Relaxed surfaces of LuY2O2Se2Br (I4mm)

Miller indices refer to the conventional cell with roughly a = 3.9 Å, c = 22.6 Å. A slab's termination, or an adsorbate's site, needn't be the most stable one. Unless it was free, the lattice is the bulk crystal's, which may come from another functional.

A (001) slab (1 Br, 1 Lu, 2 O, 2 Se and 2 Y atoms), relaxed in r2SCAN with the first 4 atoms held:
8
Lattice="3.8945 0 0 0 3.8945 0 0 0 23.835" pbc="T T F"
Se 1.947 1.947 10.687
Y 0 0 12.199
O 1.947 0 13.398
O 0 1.947 13.398
Se 0 0 7.437
Lu 1.947 1.947 8.143
Y 1.947 1.947 14.501
Br 0 0 16.152

A (110) slab (4 Br, 4 Lu, 8 O, 8 Se and 8 Y atoms), relaxed in r2SCAN:
32
Lattice="5.5077 0 0 -2.7538 11.1728 0 0 0 26.3153" pbc="T T F"
O 1.596 5.221 7.894
Se -0.135 2.585 8.948
Br 2.717 8.177 8.913
Y 0.292 6.279 9.019
Se -0.079 10.851 8.999
Y 2.612 3.954 9.179
Lu 2.675 11.126 9.152
O 4.135 5.317 10.225
O 1.386 5.282 10.541
Lu -0.061 11.111 11.713
Y -0.025 4.084 11.792
Y 2.844 6.343 11.768
Br 0.008 8.082 11.779
Se 2.697 10.726 11.819
Se 2.696 2.593 11.857
O 4.187 5.326 13.102
O 1.433 5.326 13.213
Se -0.058 2.593 14.458
Y 2.728 4.084 14.523
Y 0.091 6.343 14.547
Br 2.762 8.082 14.536
Se -0.057 10.726 14.496
Lu 2.692 11.111 14.602
O 4.14 5.282 15.775
O 1.381 5.317 16.091
Y -0.142 3.954 17.136
Lu -0.078 11.126 17.163
Y 3.046 6.279 17.296
Se 2.675 10.851 17.317
Se 2.619 2.585 17.367
Br -0.037 8.177 17.403
O -1.158 5.221 18.421

A (1 1 10) slab (6 Br, 6 Lu, 12 O, 12 Se and 12 Y atoms), relaxed in r2SCAN with the first 19 atoms held:
48
Lattice="5.5077 0 0 0 17.7319 0 0 0 27.5718" pbc="T T F"
Lu 2.754 2.739 11.441
Se 0 6.531 11.744
Br 2.754 14.272 12.542
Se 2.754 0.34 12.856
Y 2.754 7.484 12.918
Y 2.754 11.018 12.902
O 1.377 9.308 12.981
O 4.131 9.308 12.981
Lu 0 0.601 13.176
Se 2.754 4.393 13.479
Br 0 12.134 14.278
Y 0 8.879 14.637
Se 0 15.934 14.591
Y 0 5.345 14.653
O 1.377 7.17 14.716
O 4.131 7.17 14.716
Lu 2.754 16.194 14.911
Se 0 2.254 15.214
Br 2.754 9.995 16.013
Se 0 6.599 7.597
Lu 2.754 6.949 8.185
Se 2.754 4.438 9.245
Lu 0 4.898 9.75
Se 2.754 8.77 9.943
Se 0 2.367 10.943
Br 0 16.075 10.882
Y 0 9.802 11.259
O 1.3 11.572 11.377
O 4.208 11.572 11.377
Y 0 13.188 11.599
Y 2.754 3.27 16.411
Y 2.754 6.828 16.369
O 1.391 5.072 16.454
O 4.117 5.072 16.454
Se 2.754 14.007 16.564
Lu 0 14.231 16.686
Se 2.754 0.269 16.82
Br 0 7.766 17.873
Y 0 4.693 18.081
Y 0 1.111 18.192
O 1.354 2.954 18.208
O 4.154 2.954 18.208
Se 0 15.574 18.938
Y 2.754 16.855 19.341
O 1.436 0.711 19.8
O 4.072 0.711 19.8
Y 2.754 2.405 19.778
Br 2.754 5.365 20.034

A (118) slab (6 Br, 6 Lu, 12 O, 12 Se and 12 Y atoms), relaxed in r2SCAN with the first 22 atoms held:
48
Lattice="5.5077 0 0 2.7538 15.6898 0 0 0 28.2988" pbc="T T F"
Se 5.508 7.864 11.743
Br 2.754 15.646 11.681
Lu 2.754 4.062 11.862
Y 2.754 12.452 12.399
O 4.131 10.762 12.666
O 6.885 10.762 12.666
Y 2.754 8.941 12.805
Se 2.754 1.835 13.533
Br 5.508 13.713 13.642
Se 2.754 5.931 13.704
Lu 5.508 2.129 13.823
Y 5.508 10.518 14.36
O 4.131 8.828 14.627
O 6.885 8.828 14.627
Y 5.508 7.008 14.766
Se 2.754 15.591 15.494
Br 2.754 11.779 15.603
Se 5.508 3.998 15.665
Lu 2.754 0.196 15.784
Y 2.754 8.585 16.321
O 1.377 6.895 16.588
O 4.131 6.895 16.588
Se 5.508 7.527 7.628
Lu 2.754 7.915 8.173
Se 2.754 5.567 9.515
Se 2.754 9.925 9.725
Br 2.754 1.55 9.809
Lu 5.508 6.022 9.93
O 4.208 12.835 10.831
O 6.807 12.835 10.831
Y 5.508 11.053 10.89
Y 5.508 14.466 10.854
Se 5.508 3.783 11.564
Y 2.754 5.093 16.714
Se 2.754 2.169 17.495
Se 5.508 13.818 17.589
Br 5.508 9.723 17.732
Lu 2.754 14.071 17.717
Y 5.508 6.684 18.251
O 1.356 4.979 18.562
O 4.151 4.979 18.562
Y 5.508 3.151 18.74
Se 2.754 15.65 19.82
Y 2.754 1.301 20.121
Br 2.754 7.584 20.105
Y 2.754 4.605 20.179
O 1.434 2.924 20.394
O 4.074 2.924 20.394
